Relaxed surfaces of Zr2Co2Zn (P4/mbm)

Miller indices refer to the conventional cell with roughly a = 7.0 Å, c = 3.3 Å. A slab's termination, or an adsorbate's site, needn't be the most stable one. Unless it was free, the lattice is the bulk crystal's, which may come from another functional.

A (201) slab (40 Co, 20 Zn and 40 Zr atoms), relaxed in r2SCAN:
100
Lattice="11.8697 0 0 -3.7314 11.3266 0 0 0 25.7739" pbc="T T F"
Co 6.065 0.965 7.636
Co -1.736 6.628 7.636
Co 3.167 5.183 7.664
Co 7.237 10.846 7.664
Zr 5.241 3.359 7.882
Zr 0.629 5.22 7.881
Zr -2.56 9.022 7.882
Zr 4.698 10.883 7.881
Zn 8.131 2.645 8.247
Zn 0.33 8.308 8.247
Zn 2.222 2.689 8.254
Zn 6.291 8.352 8.254
Zr 11.125 2.136 8.482
Zr 7.718 5.659 8.479
Zr 3.324 7.8 8.482
Zr -0.082 11.323 8.479
Co 1.11 0.201 8.59
Co 10.124 4.479 8.597
Co 5.179 5.864 8.59
Co 2.324 10.142 8.597
Co 9.246 0.827 9.847
Co 4.294 2.195 9.831
Co 1.445 6.49 9.847
Co 8.363 7.859 9.831
Zr 6.64 0.955 10.132
Zr 3.344 4.634 10.142
Zr -1.16 6.619 10.132
Zr 7.413 10.298 10.142
Zn 0.356 4.028 10.509
Zn 6.269 3.998 10.506
Zn -1.532 9.661 10.506
Zn 4.425 9.692 10.509
Zr 1.838 1.314 10.831
Zr 9.285 3.454 10.83
Zr 5.908 6.978 10.831
Zr 1.485 9.117 10.83
Co 4.216 0.151 11.05
Co 11.14 1.534 11.048
Co 8.286 5.815 11.05
Co 3.34 7.197 11.048
Co 7.345 2.203 12.324
Co 2.374 3.562 12.326
Co -0.455 7.867 12.324
Co 6.443 9.225 12.326
Zr 9.258 0.314 12.547
Zr 4.759 2.323 12.534
Zr 1.457 5.977 12.547
Zr 8.828 7.986 12.534
Zn -1.528 5.362 12.887
Zn 4.407 5.362 12.887
Zn -3.394 11.025 12.887
Zn 2.541 11.025 12.887
Zr -0.014 2.738 13.24
Zr 7.356 4.747 13.226
Zr 4.055 8.402 13.24
Zr -0.444 10.41 13.226
Co 2.371 1.499 13.448
Co 9.269 2.857 13.45
Co 6.44 7.162 13.448
Co 1.468 8.521 13.45
Co 5.474 3.527 14.726
Co 0.528 4.91 14.724
Co -2.327 9.191 14.726
Co 4.597 10.573 14.724
Zr 7.329 1.607 14.944
Zr 2.906 3.747 14.943
Zr -0.472 7.27 14.944
Zr 6.975 9.41 14.943
Zn 4.389 1.033 15.265
Zn 10.345 1.063 15.268
Zn 2.545 6.726 15.268
Zn 8.458 6.696 15.265
Zr 1.4 0.426 15.632
Zr 9.974 4.106 15.641
Zr 5.469 6.09 15.632
Zr 2.173 9.769 15.641
Co 0.45 2.866 15.942
Co 7.368 4.234 15.927
Co 4.52 8.529 15.942
Co -0.432 9.897 15.927
Co 6.49 0.582 17.177
Co 3.634 4.86 17.184
Co -1.311 6.246 17.177
Co 7.703 10.524 17.184
Zr 5.49 2.925 17.292
Zr 1.095 5.065 17.295
Zr -2.311 8.588 17.292
Zr 5.165 10.728 17.295
Zn 2.522 2.372 17.52
Zn 8.484 2.416 17.527
Zn 6.591 8.035 17.52
Zn 0.683 8.079 17.527
Zr -0.497 1.702 17.892
Zr 8.185 5.504 17.893
Zr 3.573 7.366 17.892
Zr 0.384 11.167 17.893
Co -1.321 4.096 18.138
Co 5.646 5.541 18.11
Co 2.749 9.76 18.138
Co -2.154 11.205 18.11

A (001) slab (32 Co, 16 Zn and 32 Zr atoms), relaxed in r2SCAN with the first 40 atoms held:
80
Lattice="9.8284 0 0 0 9.8957 0 0 0 26.6465" pbc="T T F"
Zr 7.371 0.685 10.828
Zr 0.689 2.474 10.828
Zr 4.225 2.474 10.828
Zr 7.371 4.262 10.828
Zr 2.457 5.633 10.828
Zr 5.603 7.422 10.828
Zr 9.139 7.422 10.828
Zr 2.457 9.21 10.828
Zn 0 0 12.491
Zn 4.914 0 12.491
Co 2.457 1.297 12.491
Co 6.21 2.474 12.491
Co 8.532 2.474 12.491
Co 2.457 3.651 12.491
Zn 0 4.948 12.491
Zn 4.914 4.948 12.491
Co 7.371 6.245 12.491
Co 1.296 7.422 12.491
Co 3.618 7.422 12.491
Co 7.371 8.598 12.491
Zr 7.371 0.685 14.155
Zr 0.689 2.474 14.155
Zr 4.225 2.474 14.155
Zr 7.371 4.262 14.155
Zr 2.457 5.633 14.155
Zr 5.603 7.422 14.155
Zr 9.139 7.422 14.155
Zr 2.457 9.21 14.155
Zn 0 0 15.819
Zn 4.914 0 15.819
Co 2.457 1.297 15.819
Co 6.21 2.474 15.819
Co 8.532 2.474 15.819
Co 2.457 3.651 15.819
Zn 0 4.948 15.819
Zn 4.914 4.948 15.819
Co 7.371 6.245 15.819
Co 1.296 7.422 15.819
Co 3.618 7.422 15.819
Co 7.371 8.598 15.819
Zr 7.371 0.807 7.713
Zr 0.798 2.474 7.705
Zr 4.117 2.474 7.705
Zr 7.371 4.141 7.713
Zr 2.457 5.755 7.713
Zr 5.712 7.422 7.705
Zr 9.031 7.422 7.705
Zr 2.457 9.089 7.713
Co 2.457 1.199 9.085
Co 6.101 2.474 9.089
Co 8.642 2.474 9.089
Co 2.457 3.749 9.085
Co 7.371 6.147 9.085
Co 1.187 7.422 9.089
Co 3.727 7.422 9.089
Co 7.371 8.697 9.085
Zn 0 0 9.23
Zn 4.914 0 9.23
Zn 0 4.948 9.23
Zn 4.914 4.948 9.23
Zr 7.371 0.721 17.497
Zr 0.731 2.474 17.505
Zr 4.183 2.474 17.505
Zr 7.371 4.227 17.497
Zr 2.457 5.668 17.497
Zr 5.645 7.422 17.505
Zr 9.098 7.422 17.505
Zr 2.457 9.175 17.497
Zn 0 0 18.98
Zn 4.914 0 18.98
Zn 0 4.948 18.98
Zn 4.914 4.948 18.98
Co 2.457 1.247 19.168
Co 6.173 2.474 19.156
Co 8.57 2.474 19.156
Co 2.457 3.701 19.168
Co 7.371 6.195 19.168
Co 1.259 7.422 19.156
Co 3.656 7.422 19.156
Co 7.371 8.649 19.168

A (100) slab (16 Co, 8 Zn and 16 Zr atoms), relaxed in r2SCAN:
40
Lattice="3.3276 0 0 0 13.9471 0 0 0 28.9468" pbc="T T F"
Zn 0 10.581 7.884
Co 0 6.247 8.181
Co 0 13.164 8.25
Zr 1.664 1.151 8.907
Zr 1.664 8.114 8.874
Zr 1.664 4.889 9.76
Zr 1.664 11.933 9.88
Co 0 2.702 10.064
Co 0 9.633 10.135
Zn 0 7.042 11.034
Zn 0 0.122 11.077
Co 0 4.407 11.767
Co 0 11.37 11.828
Zr 1.664 2.353 12.2
Zr 1.664 9.29 12.209
Zr 1.664 5.82 13.216
Zr 1.664 12.801 13.231
Co 0 0.964 13.663
Co 0 7.926 13.658
Zn 0 3.609 14.462
Zn 0 10.576 14.485
Co 0 6.259 15.289
Co 0 13.221 15.284
Zr 1.664 1.384 15.716
Zr 1.664 8.365 15.731
Zr 1.664 4.895 16.738
Zr 1.664 11.832 16.746
Co 0 2.815 17.119
Co 0 9.778 17.18
Zn 0 0.115 17.87
Zn 0 7.143 17.913
Co 0 4.552 18.812
Co 0 11.483 18.883
Zr 1.664 2.252 19.067
Zr 1.664 9.296 19.187
Zr 1.664 13.034 20.04
Zr 1.664 6.071 20.073
Co 0 1.021 20.697
Co 0 7.938 20.766
Zn 0 3.604 21.063

A (211) slab (40 Co, 20 Zn and 40 Zr atoms, net moment 0.2 μB), relaxed in r2SCAN:
100
Lattice="10.3765 0 0 -3.2013 13.6869 0 0 0 26.3939" pbc="T T F"
Zn 6.154 12.247 7.935
Co 5.819 1.248 8.443
Zr 3.626 2.629 8.37
Zr 7.234 9.513 8.411
Co 9.43 2.91 8.475
Co -0.923 8.081 8.461
Co 2.635 9.724 8.482
Zr 3.227 12.334 8.638
Zr -0.341 5.486 8.653
Zr 0.844 0.726 8.829
Zn 7.205 6.55 8.779
Zn 0.394 13.374 8.784
Co 1.26 3.304 8.944
Co 4.927 5.056 8.902
Zr 4.435 7.62 8.86
Co 4.858 10.226 8.929
Co -1.923 11.938 8.904
Zr 6.983 3.494 9.091
Zr 0.192 10.348 9.102
Zn 8.284 0.742 9.66
Zn 1.459 7.642 9.749
Co 4.814 3.357 10.541
Zr 2.644 4.874 10.511
Co 8.411 4.978 10.583
Co -1.947 10.205 10.57
Zr 6.241 11.659 10.635
Co 1.617 11.82 10.595
Zr 5.405 0.846 10.825
Zr -1.381 7.695 10.834
Zn 2.517 1.863 10.967
Zr -0.319 2.92 10.983
Zn 6.098 8.699 10.98
Zr 3.265 9.754 11.015
Co 0.239 5.57 11.149
Co 0.199 0.39 11.213
Co 3.78 7.235 11.189
Co 3.812 12.397 11.171
Zr 5.976 5.675 11.315
Zr -0.799 12.513 11.343
Zn 7.156 3.01 12.089
Zn 0.379 9.85 12.097
Zr 8.384 0.219 12.794
Co 3.786 5.519 12.833
Zr 1.594 7.08 12.781
Co 3.738 0.364 12.947
Co 7.325 7.201 12.936
Co 7.389 12.368 12.886
Zr 4.289 2.989 13.105
Zr 7.891 9.828 13.127
Zn 1.459 4.055 13.161
Zn 5.036 10.875 13.233
Zr 8.98 5.103 13.267
Zr 2.205 11.942 13.288
Co 5.958 0.879 13.447
Co 9.482 2.562 13.508
Co -0.831 7.73 13.458
Zr 1.311 1.025 13.599
Zr 4.9 7.851 13.613
Co 2.709 9.412 13.561
Zn 6.115 5.081 14.296
Zn -0.662 11.92 14.305
Zr 7.294 2.418 15.051
Zr 0.518 9.256 15.079
Co 9.497 0.854 15.181
Co 2.682 2.533 15.223
Co 2.714 7.695 15.205
Co 6.256 9.361 15.245
Zr 3.23 5.177 15.379
Zn 0.396 6.232 15.414
Zr 6.813 12.011 15.411
Zn 3.978 13.068 15.427
Zr 4.291 0.398 15.569
Zr 7.876 7.236 15.56
Co 4.878 3.111 15.799
Zr 0.253 3.272 15.759
Co 8.442 4.726 15.823
Co -1.916 9.953 15.811
Zr 3.85 10.057 15.883
Co 1.681 11.574 15.853
Zn 5.035 7.289 16.645
Zn 1.411 0.502 16.734
Zr 6.303 4.583 17.292
Zr -0.488 11.437 17.303
Co 8.417 2.993 17.49
Co 1.636 4.705 17.465
Zr 2.059 7.311 17.534
Co 1.567 9.874 17.492
Co 5.235 11.627 17.45
Zr 8.851 0.518 17.565
Zn 6.1 1.557 17.61
Zn -0.711 8.381 17.615
Zr 6.836 9.444 17.741
Zr 3.267 2.596 17.755
Co 3.86 5.207 17.912
Co 7.418 6.849 17.933
Co 7.441 12.021 17.919
Zr -0.74 5.418 17.983
Zr 2.868 12.302 18.024
Co 0.676 13.682 17.951
Zn 0.34 2.684 18.458

A (210) slab (32 Co, 16 Zn and 32 Zr atoms), relaxed in r2SCAN:
80
Lattice="3.3276 0 0 0 31.1016 0 0 0 27.7726" pbc="T T F"
Zr 1.664 13.564 7.797
Zr 1.664 29.266 7.8
Zn 0 10.947 8.01
Zr 1.664 17.039 8.322
Zr 1.664 1.609 8.383
Co 0 19.144 8.596
Co 0 3.685 8.674
Co 0 15.231 8.737
Co 0 30.861 8.761
Zn 0 21.653 9.341
Co 0 8.792 9.43
Co 0 24.21 9.44
Zn 0 6.185 9.454
Co 0 28.413 9.53
Co 0 12.849 9.629
Zr 1.664 26.508 10.268
Zr 1.664 10.933 10.412
Zr 1.664 3.986 10.645
Zr 1.664 19.49 10.559
Zn 0 1.525 10.815
Zn 0 17.038 10.764
Zr 1.664 30.114 10.847
Zr 1.664 14.561 10.863
Zr 1.664 23.36 11.342
Zr 1.664 7.808 11.438
Co 0 21.374 11.833
Co 0 25.351 11.84
Co 0 5.836 11.952
Co 0 9.742 11.981
Zn 0 28.015 12.311
Zn 0 12.458 12.415
Co 0 19.115 12.578
Co 0 3.578 12.663
Co 0 15.177 12.775
Co 0 30.734 12.769
Zr 1.664 1.693 13.326
Zr 1.664 17.235 13.282
Zn 0 23.36 13.833
Zr 1.664 25.918 13.779
Zn 0 7.805 13.94
Zr 1.664 10.358 13.901
Zr 1.664 20.807 13.872
Zr 1.664 5.247 13.994
Zr 1.664 29.473 14.446
Zr 1.664 13.931 14.49
Co 0 0.432 15.004
Co 0 15.989 14.997
Co 0 27.587 15.11
Co 0 12.05 15.195
Zn 0 18.708 15.358
Zn 0 3.151 15.462
Co 0 21.424 15.792
Co 0 25.33 15.821
Co 0 5.815 15.933
Co 0 9.791 15.94
Zr 1.664 23.358 16.335
Zr 1.664 7.806 16.43
Zr 1.664 1.052 16.926
Zr 1.664 16.604 16.91
Zn 0 14.127 17.008
Zn 0 29.641 16.958
Zr 1.664 27.18 17.127
Zr 1.664 11.676 17.213
Zr 1.664 20.233 17.361
Zr 1.664 4.658 17.505
Co 0 18.316 18.144
Co 0 2.753 18.243
Co 0 6.956 18.332
Co 0 22.374 18.343
Zn 0 24.98 18.318
Zn 0 9.512 18.432
Co 0 0.305 19.012
Co 0 15.934 19.036
Co 0 27.481 19.099
Co 0 12.021 19.176
Zr 1.664 29.557 19.389
Zr 1.664 14.127 19.451
Zn 0 20.218 19.763
Zr 1.664 1.899 19.973
Zr 1.664 17.602 19.975

A (111) slab (32 Co, 16 Zn and 32 Zr atoms), relaxed in r2SCAN:
80
Lattice="9.8284 0 0 0 11.9254 0 0 0 26.0449" pbc="T T F"
Co 1.293 9.596 7.82
Co 3.622 9.596 7.82
Zr 2.457 0.154 8.148
Zr 7.371 6.341 8.2
Co 7.371 8.817 8.299
Co 2.457 2.898 8.351
Zr 5.656 10.741 8.944
Zr 9.087 10.741 8.944
Zn 0.048 1.81 9.007
Zn 4.866 1.81 9.007
Zr 0.76 4.77 9.024
Zr 4.154 4.77 9.024
Zn 4.963 7.792 8.981
Zn 9.78 7.792 8.981
Co 2.457 6.88 9.254
Co 7.371 0.854 9.478
Zr 7.371 3.425 9.944
Zr 2.457 9.329 10.06
Co 6.099 5.741 10.171
Co 8.644 5.741 10.171
Co 1.189 11.635 10.23
Co 3.725 11.635 10.23
Zr 2.457 2.137 10.678
Zr 7.371 8.181 10.667
Co 2.457 4.736 10.872
Co 7.371 10.832 10.921
Zr 5.613 0.74 11.613
Zr 9.129 0.74 11.613
Zr 0.754 6.639 11.606
Zr 4.16 6.639 11.606
Zn 4.919 3.734 11.691
Zn 9.823 3.734 11.691
Zn 4.924 9.698 11.718
Zn 9.818 9.698 11.718
Co 7.371 2.676 12.351
Co 2.457 8.62 12.506
Zr 7.371 5.251 12.604
Zr 2.457 11.208 12.61
Co 1.271 1.663 13.048
Co 3.643 1.663 13.048
Co 6.185 7.621 12.996
Co 8.558 7.621 12.996
Zr 2.457 4.034 13.439
Zr 7.371 10.002 13.434
Co 7.371 0.665 13.538
Co 2.457 6.609 13.693
Zn 0.01 11.512 14.326
Zn 4.904 11.512 14.326
Zr 5.669 2.646 14.437
Zr 9.074 2.646 14.437
Zn 0.005 5.55 14.353
Zn 4.909 5.55 14.353
Zr 0.699 8.545 14.43
Zr 4.215 8.545 14.43
Co 2.457 10.378 15.124
Co 7.371 4.549 15.171
Zr 2.457 1.104 15.376
Zr 7.371 7.148 15.366
Co 6.103 9.576 15.813
Co 8.639 9.576 15.813
Co 1.185 3.544 15.872
Co 3.729 3.544 15.872
Zr 7.371 11.881 15.983
Zr 2.457 5.86 16.1
Co 2.457 8.431 16.565
Co 7.371 2.405 16.789
Zr 5.675 4.515 17.02
Zr 9.068 4.515 17.02
Zn 4.962 7.474 17.037
Zn 9.78 7.474 17.037
Zn 0.048 1.493 17.062
Zn 4.866 1.493 17.062
Zr 0.741 10.469 17.1
Zr 4.174 10.469 17.1
Co 2.457 0.466 17.744
Co 7.371 6.388 17.693
Zr 2.457 2.945 17.843
Zr 7.371 9.131 17.896
Co 6.207 11.616 18.224
Co 8.536 11.616 18.224
